Relaxed structures from a DFT study of anatase TiO2; (001) film clamped to the lattice of CaRuO3

They can include metastable forms, forms that only their symmetry keeps from distorting, and reference structures, such as a clean host or a free molecule. Many lattices were held, and may come from another functional. Learned potentials proposed many of the starting structures, and made any amorphous part.

A crystal, started in the perovskite structure (CaRuO3), loosely relaxed in PBEsol with the lattice free:
{"group": "Pnma", "cell": {"a": 5.532, "b": 7.593, "c": 5.26}, "sites": [["Ca", "4c", 0.0617, 0.75, 0.5183], ["O", "4c", 0.0297, 0.25, 0.8998], ["O", "8d", 0.2013, 0.0504, 0.3047], ["Ru", "4a", 0, 0, 0]]}

A crystal, started in the anatase structure (TiO2), relaxed in PBEsol while clamped as a (001) film:
{"group": "I4_1/amd", "origin": 2, "cell": {"a": 3.808, "c": 9.41}, "sites": [["O", "8e", 0, 0.25, 0.1655], ["Ti", "4b", 0, 0.25, 0.375]]}

A crystal, started in the perovskite structure (CaRuO3), loosely relaxed in r2SCAN+rVV10 with the lattice free:
{"group": "Pnma", "cell": {"a": 5.538, "b": 7.608, "c": 5.277}, "sites": [["Ca", "4c", 0.0608, 0.75, 0.5173], ["O", "4c", 0.0284, 0.25, 0.9017], ["O", "8d", 0.2007, 0.0496, 0.3047], ["Ru", "4a", 0, 0, 0]]}

A crystal, started in the anatase structure (TiO2), relaxed in r2SCAN+rVV10 while clamped as a (001) film:
{"group": "I4_1/amd", "origin": 2, "cell": {"a": 3.816, "c": 9.382}, "sites": [["O", "8e", 0, 0.25, 0.165], ["Ti", "4b", 0, 0.25, 0.375]]}

A crystal, started in the perovskite structure (CaRuO3), loosely relaxed in LDA with the lattice free:
{"group": "Pnma", "cell": {"a": 5.499, "b": 7.517, "c": 5.194}, "sites": [["Ca", "4c", 0.064, 0.75, 0.5197], ["O", "4c", 0.0316, 0.25, 0.8979], ["O", "8d", 0.2009, 0.0511, 0.3061], ["Ru", "4a", 0, 0, 0]]}

A crystal, started in the anatase structure (TiO2), relaxed in LDA while clamped as a (001) film:
{"group": "I4_1/amd", "origin": 2, "cell": {"a": 3.772, "c": 9.347}, "sites": [["O", "8e", 0, 0.25, 0.1654], ["Ti", "4b", 0, 0.25, 0.375]]}
